Relaxed structures: Im-3m Ta(110) on Pm-3m CsBr(110)

17 cells of Ta(110) on 5 of CsBr(110), with [3-35] along [1-1-2]; the film is strained by +2.2% and −3.2% in the plane and +0.6% along its normal. The learned potential PET-MAD placed the film on the substrate, for up to three pairs of terminations. DFT then relaxed up to 6 Å on each side of the interface, with the rest of the substrate held and the rest of the film rigid, and the same atoms of each slab alone.

The interface (Br30Cs30Ta85), relaxed in r2SCAN+rVV10:
145
Lattice="-8.5418 6.04 0 -4.2709 -12.0799 0 0 0 40.96" pbc="T T F"
Cs -4.271 -9.061 6.703
Br -10.678 -6.044 6.69
Br -6.407 -6.045 6.69
Br -2.136 -6.044 6.69
Cs -8.541 -3.021 6.703
Cs -4.271 -3.021 6.703
Br -6.407 -0.005 6.69
Br -2.136 -0.004 6.69
Cs -8.541 3.019 6.703
Cs -4.271 3.019 6.703
Br -6.415 -9.062 9.707
Cs -12.802 -6.031 9.714
Cs -8.531 -6.031 9.714
Cs -4.26 -6.031 9.714
Br -10.686 -3.022 9.707
Br -6.415 -3.022 9.707
Br -2.144 -3.022 9.707
Cs -8.531 0.009 9.714
Cs -4.26 0.009 9.714
Br -6.415 3.018 9.707
Cs -4.271 -9.06 12.743
Br -10.677 -6.04 12.743
Br -6.406 -6.04 12.743
Br -2.135 -6.04 12.743
Cs -8.542 -3.02 12.743
Cs -4.271 -3.02 12.743
Br -6.406 0 12.743
Br -2.135 0 12.743
Cs -8.542 3.02 12.743
Cs -4.271 3.02 12.743
Br -6.406 -9.06 15.763
Cs -8.542 -6.04 15.763
Cs -4.271 -6.04 15.763
Br -10.677 -3.02 15.763
Br -6.406 -3.02 15.763
Br -2.135 -3.02 15.763
Cs -8.542 0 15.763
Cs -4.271 0 15.763
Cs 0 0 15.763
Br -6.406 3.02 15.763
Br -10.678 -6.113 18.737
Cs -8.598 -3.027 18.683
Cs -4.218 -3.033 18.685
Br -10.68 -0.015 18.679
Br -2.146 0.058 18.738
Cs -4.295 -9.082 18.821
Cs -8.524 3.02 18.81
Br -6.424 -6.009 18.894
Br -6.398 -0.051 18.867
Cs -4.272 3.004 18.924
Br -2.224 -3.029 21.518
Br -10.589 -3.048 21.551
Cs -4.164 -6.18 21.779
Cs -8.666 -6.086 21.806
Cs -4.21 -0.029 21.806
Cs -0.017 -0.028 21.775
Cs -8.63 0.116 21.78
Br -6.426 3.051 22.286
Br -6.485 -9.154 22.364
Br -6.378 -3.071 23.274
Ta -6.729 3.576 25.223
Ta -5.986 -10.301 25.343
Ta -7.72 -8.108 25.402
Ta -11.257 -3.894 25.423
Ta -8.081 -3.541 25.407
Ta -4.621 -3.159 25.406
Ta -1.474 -2.825 25.417
Ta -6.508 -1.037 25.414
Ta -4.461 -7.771 25.489
Ta -9.5 -6.011 25.49
Ta -6.218 -5.668 25.473
Ta -2.971 -5.315 25.501
Ta -9.757 -1.386 25.485
Ta -3.207 -0.687 25.493
Ta -8.253 1.071 25.494
Ta -5.002 1.402 25.461
Ta -8.488 5.702 25.494
Ta -4.362 -10.122 27.677
Ta -9.376 -8.325 27.652
Ta -6.119 -7.975 27.69
Ta -2.843 -7.621 27.73
Ta -11.13 -6.211 27.719
Ta -7.858 -5.846 27.698
Ta -4.606 -5.483 27.717
Ta -9.647 -3.731 27.722
Ta -6.359 -3.349 27.659
Ta -3.07 -2.981 27.732
Ta -8.111 -1.218 27.705
Ta -4.864 -0.856 27.69
Ta -1.583 -0.51 27.723
Ta -9.873 0.911 27.732
Ta -6.603 1.277 27.702
Ta -3.34 1.62 27.673
Ta -8.35 3.403 27.664
Ta -5.982 -10.283 30.048
Ta -7.74 -8.151 30.048
Ta -4.474 -7.796 30.048
Ta -9.499 -6.019 30.048
Ta -6.233 -5.664 30.048
Ta -2.967 -5.309 30.048
Ta -11.258 -3.887 30.048
Ta -7.992 -3.532 30.048
Ta -4.726 -3.177 30.048
Ta -1.46 -2.821 30.048
Ta -9.75 -1.4 30.048
Ta -6.484 -1.045 30.048
Ta -3.218 -0.69 30.048
Ta -8.243 1.087 30.048
Ta -4.977 1.442 30.048
Ta -6.735 3.574 30.048
Ta -8.494 5.706 30.048
Ta -4.35 -10.104 32.42
Ta -9.374 -8.328 32.42
Ta -6.108 -7.972 32.42
Ta -2.842 -7.617 32.42
Ta -11.133 -6.196 32.42
Ta -7.867 -5.841 32.42
Ta -4.601 -5.485 32.42
Ta -9.625 -3.709 32.42
Ta -6.36 -3.353 32.42
Ta -3.094 -2.998 32.42
Ta -8.118 -1.222 32.42
Ta -4.852 -0.867 32.42
Ta -1.586 -0.511 32.42
Ta -9.877 0.91 32.42
Ta -6.611 1.265 32.42
Ta -3.345 1.621 32.42
Ta -8.369 3.397 32.42
Ta -5.986 -10.284 34.641
Ta -7.745 -8.152 34.641
Ta -4.479 -7.797 34.641
Ta -9.503 -6.021 34.641
Ta -6.237 -5.665 34.641
Ta -2.971 -5.31 34.641
Ta -11.262 -3.889 34.641
Ta -7.996 -3.533 34.641
Ta -4.73 -3.178 34.641
Ta -1.464 -2.823 34.641
Ta -9.755 -1.402 34.641
Ta -6.489 -1.046 34.641
Ta -3.223 -0.691 34.641
Ta -8.247 1.085 34.641
Ta -4.981 1.441 34.641
Ta -6.74 3.572 34.641
Ta -8.498 5.704 34.641

The strained slab of Im-3m Ta(110) alone (Ta85), relaxed in r2SCAN+rVV10:
85
Lattice="-8.5418 6.04 0 -4.2709 -12.0799 0 0 0 22.4" pbc="T T F"
Ta -5.916 -10.374 6.61
Ta -7.675 -8.242 6.61
Ta -4.409 -7.887 6.61
Ta -9.433 -6.111 6.61
Ta -6.167 -5.755 6.61
Ta -2.902 -5.4 6.61
Ta -11.192 -3.979 6.61
Ta -7.926 -3.624 6.61
Ta -4.66 -3.268 6.61
Ta -1.394 -2.913 6.61
Ta -9.684 -1.492 6.61
Ta -6.419 -1.137 6.61
Ta -3.153 -0.781 6.61
Ta -8.177 0.995 6.61
Ta -4.911 1.351 6.61
Ta -6.67 3.482 6.61
Ta -8.429 5.614 6.61
Ta -4.284 -10.197 8.855
Ta -9.308 -8.421 8.855
Ta -6.042 -8.066 8.855
Ta -2.776 -7.71 8.855
Ta -11.067 -6.289 8.855
Ta -7.801 -5.934 8.855
Ta -4.535 -5.579 8.855
Ta -9.56 -3.802 8.855
Ta -6.294 -3.447 8.855
Ta -3.027 -3.091 8.855
Ta -8.052 -1.315 8.855
Ta -4.786 -0.96 8.855
Ta -1.52 -0.604 8.855
Ta -9.811 0.817 8.855
Ta -6.545 1.172 8.855
Ta -3.279 1.527 8.855
Ta -8.303 3.304 8.855
Ta -5.916 -10.376 11.202
Ta -7.675 -8.244 11.202
Ta -4.409 -7.889 11.202
Ta -9.433 -6.112 11.202
Ta -6.167 -5.757 11.202
Ta -2.901 -5.402 11.202
Ta -11.192 -3.98 11.202
Ta -7.926 -3.625 11.202
Ta -4.66 -3.27 11.202
Ta -1.394 -2.914 11.202
Ta -9.684 -1.493 11.202
Ta -6.418 -1.138 11.202
Ta -3.152 -0.783 11.202
Ta -8.177 0.994 11.202
Ta -4.911 1.349 11.202
Ta -6.67 3.481 11.202
Ta -8.428 5.612 11.202
Ta -4.284 -10.197 13.574
Ta -9.309 -8.421 13.574
Ta -6.043 -8.065 13.574
Ta -2.777 -7.71 13.574
Ta -11.067 -6.289 13.574
Ta -7.801 -5.934 13.574
Ta -4.535 -5.578 13.574
Ta -9.56 -3.802 13.574
Ta -6.294 -3.446 13.574
Ta -3.028 -3.091 13.574
Ta -8.052 -1.315 13.574
Ta -4.786 -0.959 13.574
Ta -1.52 -0.604 13.574
Ta -9.811 0.817 13.574
Ta -6.545 1.172 13.574
Ta -3.279 1.528 13.574
Ta -8.304 3.304 13.574
Ta -5.92 -10.377 15.795
Ta -7.679 -8.245 15.795
Ta -4.413 -7.89 15.795
Ta -9.438 -6.114 15.795
Ta -6.172 -5.758 15.795
Ta -2.906 -5.403 15.795
Ta -11.196 -3.982 15.795
Ta -7.93 -3.626 15.795
Ta -4.664 -3.271 15.795
Ta -1.398 -2.916 15.795
Ta -9.689 -1.495 15.795
Ta -6.423 -1.14 15.795
Ta -3.157 -0.784 15.795
Ta -8.181 0.992 15.795
Ta -4.915 1.348 15.795
Ta -6.674 3.479 15.795
Ta -8.433 5.611 15.795
